Relaxed point defects in YNaS4Zn2 (P-3m1)

Each is one defect in a periodic cell, named by the atoms that it adds and removes. Nearby atoms may have rearranged, and its site needn't be the most stable one. Unless it was free, the lattice is the bulk crystal's, which may come from another functional.

Y in place of one S atom (Na7S27Y8Zn14, charge +1), loosely relaxed in r2SCAN+rVV10:
56
Lattice="-7.7325 -6.6966 0 -9.6657 3.3483 0 0 0 -13.0069" pbc="T T T"
Y -9.588 -3.469 -12.955
Y -13.503 -3.367 -12.973
Y -3.912 -0.075 -12.988
Y -11.623 -0.047 -12.961
Y -7.775 0.015 -12.979
Y -5.913 -3.451 -12.926
S -11.565 -4.53 -11.453
S -1.784 -0.995 -11.523
S -7.924 2.382 -11.525
S -9.656 -1.158 -11.404
S -13.587 -1.134 -11.44
S -5.88 -1.125 -11.401
Zn -7.776 -2.794 -10.533
Y -7.773 -5.732 -10.262
Zn -11.582 -4.429 -9.154
Zn -2.122 -1.199 -9.165
Zn -7.631 2.13 -9.17
Zn -13.55 -1.193 -9.141
Zn -5.782 -1.051 -9.058
Zn -9.75 -0.988 -9.059
S -9.73 -5.651 -8.37
S -15.458 -2.32 -8.38
S -9.716 1.235 -8.369
S -3.933 -2.301 -8.314
S -11.6 -2.217 -8.303
S -7.773 -2.056 -8.274
S -5.757 1.143 -8.305
Na -7.759 -6.667 -6.476
Na -9.647 -3.379 -6.529
Na -5.898 -3.393 -6.514
Na -13.533 -3.349 -6.463
Na -11.637 -0.011 -6.448
Na -3.881 -0.042 -6.447
Na -7.744 0.051 -6.443
S -11.653 -4.468 -4.665
S -9.684 -1.173 -4.67
S -13.531 -1.117 -4.656
S -7.762 -4.479 -4.632
S -1.964 -1.152 -4.644
S -5.817 -1.141 -4.608
S -7.757 2.213 -4.64
Zn -9.727 -5.589 -3.899
Zn -15.453 -2.227 -3.884
Zn -9.687 1.06 -3.904
Zn -3.89 -2.253 -3.759
Zn -11.619 -2.246 -3.77
Zn -7.751 -2.236 -3.787
Zn -5.819 1.097 -3.796
S -9.866 -5.577 -1.598
S -15.319 -2.211 -1.581
S -9.718 0.877 -1.587
S -7.738 -2.241 -1.457
S -5.839 1.094 -1.462
S -11.55 -2.285 -1.445
S -3.924 -2.32 -1.431
Y -9.69 3.287 -0.583

Y in place of one S atom (Na7S27Y8Zn14, charge +3), loosely relaxed in r2SCAN+rVV10:
56
Lattice="-7.7325 -6.6966 0 -9.6657 3.3483 0 0 0 -13.0069" pbc="T T T"
Y -7.606 0.051 -12.96
Y -13.382 -3.28 -12.901
Y -11.461 0.147 -12.852
Y -3.702 0.098 -12.92
S -5.674 -1.281 -11.56
S -9.564 -1.097 -11.485
S -13.616 -0.942 -11.518
S -7.629 2.306 -11.506
S -11.197 -4.372 -11.312
S -1.636 -0.77 -11.286
Zn -6.445 -3.843 -10.974
Y -8.718 -4.974 -9.809
Zn -13.697 -1.225 -9.166
Zn -9.828 -1.204 -9.174
Zn -5.967 -1.201 -9.222
Zn -7.961 2.139 -9.214
Zn -11.924 -4.559 -9.041
Zn -2.158 -1.337 -9.02
S -7.92 -2.522 -8.665
S -15.856 -2.235 -8.704
S -6.071 0.997 -8.379
S -4.093 -2.374 -8.327
S -11.797 -2.312 -8.347
S -9.818 1.003 -8.312
S -10.153 -5.833 -7.95
Na -6.005 -3.472 -6.562
Na -0.07 -0.056 -6.454
Na -13.567 -3.446 -6.399
Na -9.785 -3.395 -6.426
Na -11.71 -0.074 -6.448
Na -7.869 -0.014 -6.424
Na -4.187 -0.159 -6.331
S -7.78 -4.505 -4.642
S -5.865 -1.151 -4.551
S -13.586 -1.121 -4.64
S -9.743 -1.14 -4.639
S -1.947 -1.131 -4.65
S -7.76 2.181 -4.609
S -11.653 -4.472 -4.543
Zn -15.502 -2.272 -3.895
Zn -7.824 -2.271 -3.908
Zn -3.87 -2.235 -3.88
Zn -9.713 -5.611 -3.827
Zn -11.672 -2.232 -3.786
Zn -9.72 1.09 -3.806
Zn -5.834 1.094 -3.73
S -15.236 -2.272 -1.573
S -7.661 -2.088 -1.598
S -9.529 -5.487 -1.472
S -3.496 -2.009 -1.547
S -9.561 1.148 -1.464
S -11.55 -2.047 -1.431
S -5.631 1.187 -1.386
Y -5.54 -3.203 -0.572
Y -17.191 -3.295 -0.169
Y -9.565 -3.176 -0.183

Y in place of one S atom (Na7S27Y8Zn14, charge +5), loosely relaxed in r2SCAN+rVV10:
56
Lattice="-7.7325 -6.6966 0 -9.6657 3.3483 0 0 0 -13.0069" pbc="T T T"
Y -13.602 -3.211 -12.973
Y -7.712 0.087 -12.967
Y -11.63 0.156 -12.756
S -11.452 -4.244 -11.566
S -5.745 -1.11 -11.622
S -9.626 -1.149 -11.542
S -13.853 -0.946 -11.497
S -1.704 -0.636 -11.49
S -7.995 2.6 -11.508
Y -7.647 -5.405 -10.097
Zn -11.709 -4.475 -9.293
Zn -9.693 -1.369 -9.252
Zn -5.726 -1.267 -9.333
Zn -1.875 -1.317 -9.202
Zn -13.521 -1.128 -9.211
Zn -7.69 1.938 -9.247
S -7.684 -2.675 -8.812
S -9.618 0.901 -8.459
S -5.766 0.962 -8.478
S -11.672 -2.307 -8.42
S -3.808 -2.271 -8.425
S -9.577 -5.667 -8.315
S -15.49 -2.376 -8.255
Zn -7.722 -4.455 -7.261
Na -13.54 -3.458 -6.481
Na -11.596 -0.06 -6.518
Na -7.673 -0.049 -6.505
Na -3.877 0.005 -6.496
Na -9.635 2.834 -6.479
Na -10.085 -3.192 -6.411
Na -5.42 -3.101 -6.414
S -7.735 -4.43 -4.934
S -13.512 -1.087 -4.687
S -9.684 -1.119 -4.707
S -1.922 -1.124 -4.705
S -11.659 -4.433 -4.613
S -5.762 -1.073 -4.625
S -7.739 2.195 -4.642
Zn -9.731 -5.595 -4.003
Zn -15.394 -2.261 -3.993
Zn -7.725 -2.129 -3.955
Zn -3.82 -2.212 -3.855
Zn -9.68 1.081 -3.881
Zn -11.621 -2.187 -3.827
Zn -5.819 1.135 -3.78
S -9.676 -5.39 -1.671
S -15.463 -2.107 -1.656
S -7.729 -2.093 -1.614
S -3.585 -1.981 -1.552
S -9.72 0.864 -1.574
S -11.844 -1.911 -1.521
S -5.852 1.279 -1.464
Y -9.692 3.2 -0.639
Y -5.603 -3.088 -0.452
Y -9.87 -3.068 -0.405
Y -3.86 0.227 -0.039

Y in place of one S atom (Na7S27Y8Zn14, charge -1), loosely relaxed in r2SCAN+rVV10:
56
Lattice="-7.7325 -6.6966 0 -9.6657 3.3483 0 0 0 -13.0069" pbc="T T T"
Y -13.537 -3.332 -12.986
Y -7.722 0.006 -12.988
Y -3.854 0.011 -12.997
Y -9.679 -3.33 -12.899
Y -5.773 -3.341 -12.935
Y -9.658 3.33 -12.915
S -11.616 -4.47 -11.458
S -13.484 -1.112 -11.458
S -9.67 -1.07 -11.453
S -5.775 -1.089 -11.467
S -1.947 -1.136 -11.466
S -7.715 -4.46 -11.431
S -7.708 2.228 -11.446
Zn -11.581 -4.463 -9.158
Zn -13.522 -1.118 -9.158
Zn -5.8 -1.125 -9.168
Zn -1.942 -1.117 -9.159
Zn -7.721 -4.467 -9.132
Zn -9.666 -1.104 -9.148
Zn -7.738 2.235 -9.15
S -5.791 1.117 -8.357
S -9.654 -5.579 -8.313
S -15.457 -2.228 -8.304
S -11.583 -2.237 -8.337
S -7.73 -2.23 -8.317
S -3.877 -2.232 -8.339
S -9.669 1.137 -8.33
Na -7.721 -0.001 -6.568
Na -13.512 -3.375 -6.545
Na -11.643 0.01 -6.538
Na -3.897 0.006 -6.547
Na -7.743 -6.681 -6.368
Na -5.835 -3.39 -6.356
Na -9.654 -3.337 -6.372
S -11.729 -4.411 -4.708
S -2.037 -1.21 -4.716
S -13.449 -1.147 -4.701
S -5.682 -1.064 -4.722
S -9.776 -0.948 -4.743
S -7.692 2.025 -4.734
Zn -9.768 -5.614 -4.252
Zn -7.796 -2.104 -4.27
Zn -15.404 -2.403 -4.203
Zn -3.901 -2.312 -3.828
Zn -11.55 -2.206 -3.827
Zn -5.775 1.067 -3.8
Zn -9.722 1.201 -3.832
Y -7.719 -4.44 -2.887
S -9.659 -5.571 -1.477
S -15.43 -2.254 -1.477
S -11.571 -2.246 -1.496
S -7.738 -2.2 -1.451
S -3.876 -2.232 -1.505
S -9.655 1.15 -1.505
S -5.794 1.119 -1.491
Y -11.591 0.006 -0.024

Y in place of one S atom (Na7S27Y8Zn14, charge -3), loosely relaxed in r2SCAN+rVV10:
56
Lattice="-7.7325 -6.6966 0 -9.6657 3.3483 0 0 0 -13.0069" pbc="T T T"
Y -7.74 -6.605 -12.966
Y -9.586 -3.399 -12.987
Y -5.87 -3.394 -12.958
Y -13.522 -3.32 -12.976
Y -11.585 0.008 -12.997
Y -7.734 0.009 -12.992
S -11.58 -4.485 -11.468
S -9.654 -1.119 -11.471
S -5.806 -1.111 -11.466
S -1.934 -1.113 -11.455
S -7.72 2.249 -11.461
S -7.73 -4.457 -11.355
S -13.498 -1.092 -11.448
Zn -11.563 -4.47 -9.189
Zn -13.506 -1.124 -9.164
Zn -9.642 -1.115 -9.183
Zn -5.787 -1.127 -9.192
Zn -1.935 -1.128 -9.172
Zn -7.72 2.231 -9.185
Zn -7.716 -4.471 -9.094
S -5.78 1.116 -8.352
S -9.657 -5.593 -8.272
S -15.436 -2.242 -8.285
S -11.564 -2.24 -8.33
S -7.72 -2.22 -8.286
S -3.871 -2.237 -8.318
S -9.653 1.125 -8.338
Na -7.714 -0.008 -6.55
Na -13.517 -3.373 -6.541
Na -11.613 0.022 -6.53
Na -3.891 0.017 -6.517
Na -7.767 -6.666 -6.34
Na -9.643 -3.357 -6.331
Na -5.845 -3.383 -6.321
S -7.717 2.032 -4.758
S -11.766 -4.406 -4.713
S -2.039 -1.188 -4.722
S -13.412 -1.127 -4.737
S -9.764 -0.955 -4.742
S -5.676 -1.05 -4.717
Zn -15.458 -2.329 -4.314
Zn -7.793 -2.163 -4.255
Zn -9.777 -5.557 -4.168
Zn -3.889 -2.303 -3.808
Zn -11.553 -2.205 -3.808
Zn -5.818 1.083 -3.783
Zn -9.734 1.199 -3.817
Y -7.684 -4.466 -2.786
S -9.778 -5.634 -1.552
S -15.362 -2.309 -1.522
S -3.899 -2.283 -1.499
S -11.549 -2.233 -1.497
S -7.746 -2.113 -1.526
S -5.81 1.126 -1.491
S -9.681 1.183 -1.511
Y -3.854 -0.011 0.001

Y in place of one S atom (Na7S27Y8Zn14, charge +2, atomic moments summing to 0.6 μB), relaxed in r2SCAN+rVV10:
56
Lattice="-7.7325 -6.6966 0 -9.6657 3.3483 0 0 0 -13.0069" pbc="T T T"
Y -13.524 -3.348 -12.95
Y -7.76 0.017 -12.98
Y -3.911 -0.017 -12.98
Y -11.627 -0.027 -12.924
S -11.551 -4.487 -11.457
S -1.791 -0.965 -11.5
S -7.931 2.391 -11.502
S -9.65 -1.159 -11.411
S -13.621 -1.102 -11.443
S -5.866 -1.139 -11.415
Zn -7.767 -2.804 -10.639
Y -7.765 -5.742 -10.175
Zn -11.584 -4.438 -9.149
Zn -13.546 -1.196 -9.136
Zn -2.121 -1.222 -9.134
Zn -5.777 -1.075 -9.061
Zn -9.748 -1.023 -9.054
Zn -7.627 2.11 -9.136
S -9.732 -5.67 -8.354
S -15.451 -2.337 -8.36
S -7.769 -2.139 -8.36
S -9.709 1.208 -8.369
S -3.935 -2.317 -8.305
S -11.605 -2.232 -8.304
S -5.749 1.116 -8.309
Na -13.53 -3.36 -6.452
Na -9.651 -3.394 -6.523
Na -5.895 -3.401 -6.509
Na -7.747 0.012 -6.457
Na -0.027 0.008 -6.452
Na -11.64 -0.02 -6.442
Na -3.883 -0.045 -6.434
S -9.688 -1.173 -4.671
S -11.644 -4.477 -4.637
S -7.758 -4.482 -4.633
S -13.543 -1.124 -4.638
S -5.821 -1.143 -4.607
S -1.962 -1.15 -4.631
S -7.754 2.204 -4.633
Zn -9.709 -5.591 -3.896
Zn -15.465 -2.242 -3.885
Zn -9.685 1.06 -3.91
Zn -3.891 -2.254 -3.792
Zn -11.622 -2.247 -3.8
Zn -7.755 -2.243 -3.819
Zn -5.82 1.092 -3.799
S -9.806 -5.56 -1.57
S -15.373 -2.207 -1.559
S -9.717 0.883 -1.579
S -11.607 -2.229 -1.455
S -7.745 -2.228 -1.476
S -5.838 1.124 -1.454
S -3.872 -2.257 -1.443
Y -9.692 3.237 -0.519
Y -9.674 -3.383 -0.037
Y -5.834 -3.375 -0.028

Y in place of one S atom (Na7S27Y8Zn14, charge +4, atomic moments summing to 0.5 μB), loosely relaxed in r2SCAN+rVV10:
56
Lattice="-7.7325 -6.6966 0 -9.6657 3.3483 0 0 0 -13.0069" pbc="T T T"
Y -13.546 -3.214 -12.995
Y -7.745 0.105 -12.991
Y -11.622 0.131 -12.844
S -5.79 -1.073 -11.588
S -11.484 -4.323 -11.543
S -9.639 -1.116 -11.531
S -13.754 -0.97 -11.487
S -1.723 -0.704 -11.508
S -7.95 2.587 -11.516
Y -7.679 -5.369 -10.227
Zn -11.68 -4.478 -9.263
Zn -5.735 -1.235 -9.302
Zn -7.691 1.982 -9.252
Zn -9.685 -1.327 -9.245
Zn -1.879 -1.307 -9.23
Zn -13.524 -1.124 -9.203
S -7.691 -2.594 -8.733
S -9.619 0.937 -8.451
S -11.658 -2.292 -8.414
S -3.809 -2.259 -8.422
S -5.775 0.997 -8.445
S -9.584 -5.649 -8.341
S -15.507 -2.333 -8.301
Zn -7.721 -4.46 -7.307
Na -13.55 -3.437 -6.51
Na -11.594 -0.05 -6.524
Na -7.686 -0.066 -6.52
Na -3.874 0.004 -6.507
Na -9.646 2.852 -6.488
Na -10.063 -3.171 -6.418
Na -5.424 -3.112 -6.42
S -7.739 -4.44 -4.955
S -11.666 -4.434 -4.654
S -13.493 -1.096 -4.697
S -9.683 -1.106 -4.704
S -1.94 -1.136 -4.711
S -7.739 2.193 -4.676
S -5.765 -1.08 -4.645
Zn -9.744 -5.601 -4.019
Zn -15.391 -2.263 -4.012
Zn -7.727 -2.129 -3.944
Zn -9.682 1.102 -3.874
Zn -11.606 -2.2 -3.806
Zn -3.836 -2.227 -3.825
Zn -5.82 1.131 -3.796
S -9.733 -5.431 -1.702
S -15.389 -2.107 -1.69
S -7.74 -2.086 -1.616
S -9.726 1.002 -1.572
S -3.742 -2.097 -1.519
S -11.685 -2.018 -1.498
S -5.846 1.259 -1.479
Y -7.739 -6.688 -0.574
Y -9.732 -3.184 -0.254
Y -5.745 -3.183 -0.281
Y -3.874 0.149 -0.053

Y in place of one S atom (Na7S27Y8Zn14, charge -2, atomic moments summing to 0.6 μB), loosely relaxed in r2SCAN+rVV10:
56
Lattice="-7.7325 -6.6966 0 -9.6657 3.3483 0 0 0 -13.0069" pbc="T T T"
Y -9.623 -3.376 -12.951
Y -5.829 -3.36 -12.953
Y -13.523 -3.335 -12.974
Y -7.72 0.001 -12.989
Y -3.849 0.002 -13.002
Y -7.743 -6.65 -12.945
S -11.585 -4.478 -11.463
S -9.661 -1.106 -11.465
S -5.783 -1.1 -11.464
S -1.94 -1.121 -11.458
S -7.728 2.238 -11.457
S -7.722 -4.456 -11.387
S -13.505 -1.105 -11.449
Zn -11.57 -4.467 -9.175
Zn -13.515 -1.122 -9.156
Zn -9.652 -1.115 -9.167
Zn -5.792 -1.127 -9.18
Zn -1.937 -1.123 -9.165
Zn -7.728 2.232 -9.169
Zn -7.718 -4.47 -9.108
S -5.784 1.116 -8.357
S -9.655 -5.586 -8.29
S -15.446 -2.237 -8.292
S -11.572 -2.24 -8.331
S -7.723 -2.226 -8.298
S -3.872 -2.235 -8.328
S -9.66 1.128 -8.336
Na -7.716 -0.004 -6.555
Na -13.512 -3.376 -6.544
Na -11.623 0.021 -6.532
Na -3.894 0.012 -6.525
Na -7.761 -6.677 -6.358
Na -9.653 -3.35 -6.348
Na -5.837 -3.383 -6.34
S -7.706 2.032 -4.752
S -11.752 -4.411 -4.706
S -2.036 -1.192 -4.715
S -13.42 -1.131 -4.726
S -5.681 -1.058 -4.715
S -9.769 -0.95 -4.74
Zn -15.44 -2.35 -4.297
Zn -7.799 -2.135 -4.259
Zn -9.785 -5.582 -4.184
Zn -3.893 -2.305 -3.818
Zn -11.551 -2.206 -3.817
Zn -5.808 1.077 -3.791
Zn -9.725 1.204 -3.826
Y -7.693 -4.457 -2.828
S -9.73 -5.603 -1.527
S -15.39 -2.289 -1.495
S -3.891 -2.252 -1.503
S -11.553 -2.246 -1.497
S -7.75 -2.151 -1.499
S -5.801 1.121 -1.491
S -9.662 1.17 -1.51
Y -11.593 0.008 -0.005

Y in place of one Na atom (Na6S28Y8Zn14, charge +2), loosely relaxed in r2SCAN+rVV10:
56
Lattice="-7.7325 -6.6966 0 -9.6657 3.3483 0 0 0 -13.0069" pbc="T T T"
Y -13.528 -3.351 -12.99
Y -9.659 -3.342 -12.996
Y -11.601 0.001 -12.988
S -11.581 -4.483 -11.489
S -7.719 -4.469 -11.501
S -13.554 -1.119 -11.486
S -9.662 -1.101 -11.484
S -5.799 -1.119 -11.528
S -1.936 -1.104 -11.496
S -7.742 2.221 -11.499
Zn -11.667 -4.438 -9.207
Zn -7.728 -4.415 -9.224
Zn -9.65 -1.199 -9.204
Zn -13.472 -1.072 -9.204
Zn -5.796 -1.119 -9.236
Zn -1.973 -1.141 -9.22
Zn -7.685 2.198 -9.223
S -9.62 -5.6 -8.285
S -15.497 -2.255 -8.286
S -11.595 -2.232 -8.345
S -7.716 -2.224 -8.342
S -3.872 -2.227 -8.343
S -5.79 1.103 -8.344
S -9.659 1.16 -8.287
Na -13.461 -3.359 -6.506
Na -9.693 -3.29 -6.505
Na -5.756 -3.295 -6.509
Na -11.632 -0.066 -6.504
Na -7.697 -0.062 -6.507
Na -3.934 -0.002 -6.51
Y -9.663 3.344 -6.507
S -11.6 -4.457 -4.671
S -7.735 -4.513 -4.728
S -13.521 -1.127 -4.672
S -9.674 -1.129 -4.671
S -5.797 -1.12 -4.669
S -1.9 -1.099 -4.732
S -7.775 2.248 -4.727
Zn -9.707 -5.555 -3.794
Zn -3.924 -2.284 -3.81
Zn -15.419 -2.212 -3.793
Zn -11.597 -2.233 -3.781
Zn -7.74 -2.162 -3.813
Zn -9.669 1.063 -3.791
Zn -5.72 1.084 -3.806
S -9.655 -5.571 -1.517
S -15.462 -2.247 -1.516
S -11.598 -2.231 -1.488
S -7.734 -2.249 -1.532
S -3.843 -2.231 -1.529
S -9.678 1.118 -1.515
S -5.814 1.131 -1.526
Y -5.796 -3.349 -0.027
Y -7.738 -0.008 -0.02
Y -3.866 -0.001 -0.024
Y -9.667 3.346 -0.004

Zn in place of one S atom (Na7S27Y7Zn15, charge +4), loosely relaxed in r2SCAN+rVV10:
56
Lattice="-7.7325 -6.6966 0 -9.6657 3.3483 0 0 0 -13.0069" pbc="T T T"
Y -13.491 -3.383 -13.005
Y -7.722 0.032 -13.003
Y -3.902 -0.015 -13.002
Y -9.746 -3.283 -12.865
Y -5.698 -3.312 -12.863
Y -9.67 3.236 -12.861
S -7.728 -4.462 -11.583
S -11.621 -4.497 -11.512
S -13.464 -1.159 -11.539
S -1.991 -1.157 -11.536
S -9.651 -1.052 -11.539
S -5.815 -1.079 -11.512
S -7.674 2.214 -11.514
Zn -11.601 -4.469 -9.179
Zn -7.73 -4.465 -9.218
Zn -13.537 -1.124 -9.213
Zn -9.659 -1.123 -9.213
Zn -5.802 -1.116 -9.179
Zn -1.935 -1.107 -9.21
Zn -7.73 2.227 -9.182
S -9.646 -5.567 -8.4
S -15.479 -2.222 -8.405
S -11.597 -2.226 -8.436
S -7.73 -2.249 -8.4
S -3.859 -2.232 -8.438
S -9.667 1.114 -8.432
S -5.797 1.116 -8.409
Na -13.544 -3.355 -6.687
Na -9.76 -3.266 -6.679
Na -5.676 -3.302 -6.678
Na -11.604 0.002 -6.676
Na -7.728 -0.007 -6.684
Na -3.866 0.01 -6.681
Na -9.679 3.235 -6.676
S -11.634 -4.421 -4.762
S -13.468 -1.143 -4.751
S -5.76 -1.13 -4.757
S -7.755 2.18 -4.755
S -1.999 -1.154 -4.747
S -9.695 -1.041 -4.749
Zn -5.798 1.106 -3.923
Zn -3.898 -2.324 -3.833
Zn -11.517 -2.21 -3.837
Zn -9.741 1.19 -3.837
Zn -14.79 -2.641 -3.745
Zn -7.737 -1.446 -3.746
Zn -2.622 0.746 -3.742
Zn -7.723 -4.465 -2.097
S -9.609 -5.555 -1.623
S -11.589 -2.277 -1.555
S -7.731 -2.287 -1.624
S -15.504 -2.205 -1.622
S -3.898 -2.223 -1.551
S -9.616 1.136 -1.557
S -5.801 1.112 -1.603
Y -11.58 -0.007 -0.094

Zn in place of one S atom (Na7S27Y7Zn15, charge -2), loosely relaxed in r2SCAN+rVV10:
56
Lattice="-7.7325 -6.6966 0 -9.6657 3.3483 0 0 0 -13.0069" pbc="T T T"
Y -11.589 0.01 -12.995
S -7.729 -4.454 -11.474
S -11.592 -4.445 -11.509
S -13.518 -1.116 -11.479
S -9.654 -1.118 -11.495
S -5.761 -1.088 -11.504
S -1.928 -1.097 -11.495
S -7.73 2.222 -11.499
Zn -11.581 -4.464 -9.208
Zn -7.721 -4.464 -9.171
Zn -13.524 -1.114 -9.176
Zn -9.657 -1.119 -9.189
Zn -5.796 -1.119 -9.204
Zn -1.925 -1.106 -9.188
Zn -7.724 2.235 -9.199
S -3.86 -2.224 -8.352
S -9.656 1.125 -8.355
S -5.786 1.12 -8.369
S -9.651 -5.569 -8.33
S -15.462 -2.227 -8.327
S -11.585 -2.234 -8.349
S -7.721 -2.23 -8.34
Na -13.587 -3.373 -6.473
Na -7.706 -0.052 -6.483
Na -11.612 -0.013 -6.485
Na -3.848 0.045 -6.484
Na -9.707 -3.308 -6.356
Na -5.757 -3.329 -6.371
Na -9.692 3.28 -6.353
S -11.739 -4.417 -4.678
S -13.452 -1.183 -4.674
S -2.05 -1.239 -4.67
S -9.704 -0.997 -4.673
S -5.685 -1.05 -4.687
S -7.732 2.074 -4.679
Zn -7.762 -4.489 -4.401
Zn -9.756 -5.638 -4.033
Zn -15.461 -2.331 -3.957
Zn -7.712 -2.185 -4.041
Zn -3.913 -2.348 -3.829
Zn -11.532 -2.214 -3.84
Zn -5.807 1.104 -3.827
Zn -9.735 1.169 -3.828
S -9.636 -5.569 -1.558
S -15.456 -2.208 -1.509
S -11.589 -2.21 -1.511
S -7.701 -2.224 -1.531
S -3.852 -2.24 -1.506
S -9.671 1.129 -1.503
S -5.8 1.128 -1.514
Y -9.639 -3.353 -0.053
Y -3.832 0.032 -0.061
Y -7.722 -6.668 -0.026
Y -13.544 -3.331 -0.035
Y -5.8 -3.344 -0.006
Y -7.721 -0.018 -0.039

Zn in place of one S atom (Na7S27Y7Zn15, charge +3, atomic moments summing to 0.4 μB), relaxed in r2SCAN+rVV10:
56
Lattice="-7.7325 -6.6966 0 -9.6657 3.3483 0 0 0 -13.0069" pbc="T T T"
Y -9.709 -3.316 -12.912
Y -5.74 -3.328 -12.908
Y -9.672 3.285 -12.903
S -11.615 -4.487 -11.524
S -7.729 -4.465 -11.53
S -13.502 -1.149 -11.535
S -9.649 -1.081 -11.536
S -5.805 -1.091 -11.528
S -1.97 -1.13 -11.528
S -7.697 2.218 -11.528
Zn -11.595 -4.468 -9.195
Zn -7.727 -4.466 -9.195
Zn -13.536 -1.123 -9.214
Zn -9.657 -1.125 -9.214
Zn -5.801 -1.117 -9.2
Zn -1.933 -1.106 -9.208
Zn -7.727 2.229 -9.199
S -9.649 -5.57 -8.378
S -15.472 -2.228 -8.384
S -11.596 -2.227 -8.421
S -7.727 -2.243 -8.38
S -3.862 -2.231 -8.423
S -9.662 1.116 -8.424
S -5.793 1.117 -8.405
Na -13.538 -3.355 -6.655
Na -11.601 0.005 -6.656
Na -7.729 -0.004 -6.656
Na -3.871 0.004 -6.652
Na -9.749 -3.278 -6.631
Na -5.698 -3.312 -6.631
Na -9.675 3.243 -6.629
S -11.622 -4.44 -4.741
S -13.485 -1.134 -4.729
S -9.696 -1.061 -4.728
S -5.769 -1.128 -4.737
S -1.982 -1.148 -4.726
S -7.745 2.192 -4.733
Zn -5.796 1.105 -3.897
Zn -14.964 -2.534 -3.753
Zn -3.892 -2.3 -3.823
Zn -11.543 -2.225 -3.828
Zn -7.741 -1.627 -3.754
Zn -9.715 1.174 -3.828
Zn -2.455 0.829 -3.745
Zn -7.719 -4.468 -2.641
S -9.576 -5.538 -1.582
S -7.726 -2.325 -1.588
S -15.538 -2.191 -1.576
S -5.792 1.113 -1.587
S -11.586 -2.26 -1.544
S -3.891 -2.228 -1.541
S -9.641 1.137 -1.544
Y -11.594 -0.001 -0.052
Y -13.505 -3.367 -0.012
Y -7.726 0.019 -0.017
Y -3.881 -0.012 -0.008

Zn in place of one S atom (Na7S27Y7Zn15, charge -1, atomic moments summing to 0.5 μB), loosely relaxed in r2SCAN+rVV10:
56
Lattice="-7.7325 -6.6966 0 -9.6657 3.3483 0 0 0 -13.0069" pbc="T T T"
S -11.574 -4.445 -11.508
S -7.728 -4.446 -11.49
S -13.541 -1.096 -11.495
S -9.654 -1.109 -11.504
S -5.788 -1.104 -11.512
S -1.932 -1.109 -11.481
S -7.721 2.216 -11.49
Zn -11.581 -4.463 -9.197
Zn -7.724 -4.461 -9.179
Zn -13.536 -1.117 -9.182
Zn -9.664 -1.115 -9.193
Zn -5.799 -1.115 -9.204
Zn -1.929 -1.105 -9.172
Zn -7.73 2.235 -9.185
S -11.593 -2.229 -8.358
S -7.726 -2.225 -8.354
S -3.867 -2.225 -8.358
S -9.66 1.121 -8.356
S -5.785 1.122 -8.368
S -9.645 -5.565 -8.324
S -15.469 -2.223 -8.325
Na -13.551 -3.375 -6.486
Na -11.642 -0.02 -6.505
Na -7.719 -0.04 -6.508
Na -3.849 0.035 -6.501
Na -9.688 -3.273 -6.411
Na -5.761 -3.299 -6.418
Na -9.671 3.253 -6.391
S -11.616 -4.431 -4.665
S -2.031 -1.23 -4.676
S -9.743 -0.984 -4.688
S -5.7 -1.044 -4.685
S -7.691 2.074 -4.676
S -13.533 -1.192 -4.65
Zn -7.749 -4.452 -4.36
Zn -7.747 -2.14 -4.061
Zn -9.733 -5.724 -3.908
Zn -15.471 -2.415 -3.896
Zn -3.923 -2.335 -3.83
Zn -11.559 -2.204 -3.835
Zn -5.733 1.106 -3.827
Zn -9.713 1.167 -3.82
S -7.716 -2.213 -1.559
S -9.642 -5.577 -1.526
S -15.465 -2.236 -1.508
S -11.595 -2.207 -1.511
S -3.854 -2.24 -1.514
S -9.67 1.137 -1.506
S -5.785 1.135 -1.514
Y -9.636 -3.326 -0.057
Y -7.727 -0.015 -0.056
Y -7.722 -6.686 0.001
Y -13.535 -3.333 -0.017
Y -5.815 -3.329 -0.045
Y -11.589 0.014 0.001
Y -3.844 0.011 -0.036
